Relaxed point defects in ZrLi2N2 (P-3m1)

Each is one defect in a periodic cell, named by the atoms that it adds and removes. Nearby atoms may have rearranged, and its site needn't be the most stable one. Unless it was free, the lattice is the bulk crystal's, which may come from another functional.

One N vacancy (Li32N31Zr16), relaxed in r2SCAN:
79
Lattice="1.6395 8.519 -5.4276 1.6395 8.519 5.4276 8.1974 -2.8397 5.4276" pbc="T T T"
Li 1.64 6.65 -3.361
Li 3.338 9.429 -3.33
Li 1.633 4.776 -2.107
Li 3.264 7.566 -2.082
N 3.266 3.779 -1.233
N 1.64 6.629 -1.216
N 4.909 6.623 -1.224
N 3.283 9.465 -1.22
Zr 1.729 2.891 -0.086
Zr 3.292 5.705 0.01
Zr 6.565 5.683 -0.008
Zr 4.889 8.522 0.009
Zr 3.274 11.356 0.01
Zr 6.551 11.383 0.008
Zr 4.936 14.181 0.008
N 3.271 1.902 1.207
N 1.643 4.721 1.207
N 4.928 4.738 1.212
N 8.212 4.741 1.199
N 3.289 7.569 1.222
N 6.573 7.58 1.199
N 4.916 10.409 1.218
N 8.194 10.399 1.202
N 6.55 13.247 1.22
N 3.275 13.251 1.218
N 4.905 16.095 1.202
Li 4.918 0.946 2.082
Li 3.275 3.784 2.074
Li 6.566 3.817 2.081
Li 1.639 6.626 2.082
Li 4.95 6.617 2.081
Li 8.139 6.592 2.096
Li 3.262 9.474 2.091
Li 6.578 9.454 2.067
Li 9.835 9.535 2.098
Li 4.902 12.295 2.089
Li 8.19 12.295 2.079
Li 6.545 15.143 2.079
Li 4.887 -0.966 3.316
Li 3.275 1.912 3.344
Li 6.563 1.936 3.319
Li 1.654 4.72 3.344
Li 4.916 4.731 3.338
Li 8.213 4.724 3.347
Li 3.318 7.555 3.319
Li 6.558 7.59 3.347
Li 4.952 10.385 3.32
Li 8.184 10.403 3.345
Li 6.556 13.251 3.341
Li 9.841 7.575 3.399
N 6.57 -1.886 4.218
N 4.931 0.943 4.191
N 8.199 0.935 4.223
N 3.285 3.789 4.211
N 6.557 3.791 4.208
N 1.643 6.638 4.191
N 4.922 6.623 4.208
N 8.199 6.627 4.204
N 3.269 9.473 4.223
N 6.561 9.464 4.211
N 9.839 9.469 4.208
N 8.191 12.298 4.204
Zr 6.471 0.051 5.336
Zr 1.64 8.419 5.336
Zr 8.2 2.837 5.429
Zr 6.561 5.681 5.415
Zr 9.824 5.679 5.428
Zr 4.917 8.523 5.429
Zr 8.19 8.508 5.428
Zr 9.825 11.332 5.436
Zr 6.587 11.357 5.438
N 8.198 4.73 6.645
N 6.556 7.574 6.645
N 9.834 7.571 6.647
N 8.199 10.423 6.65
Li 8.206 6.631 7.512
Li 9.836 9.446 7.518
Li 8.165 4.715 8.744
Li 9.836 7.572 8.798
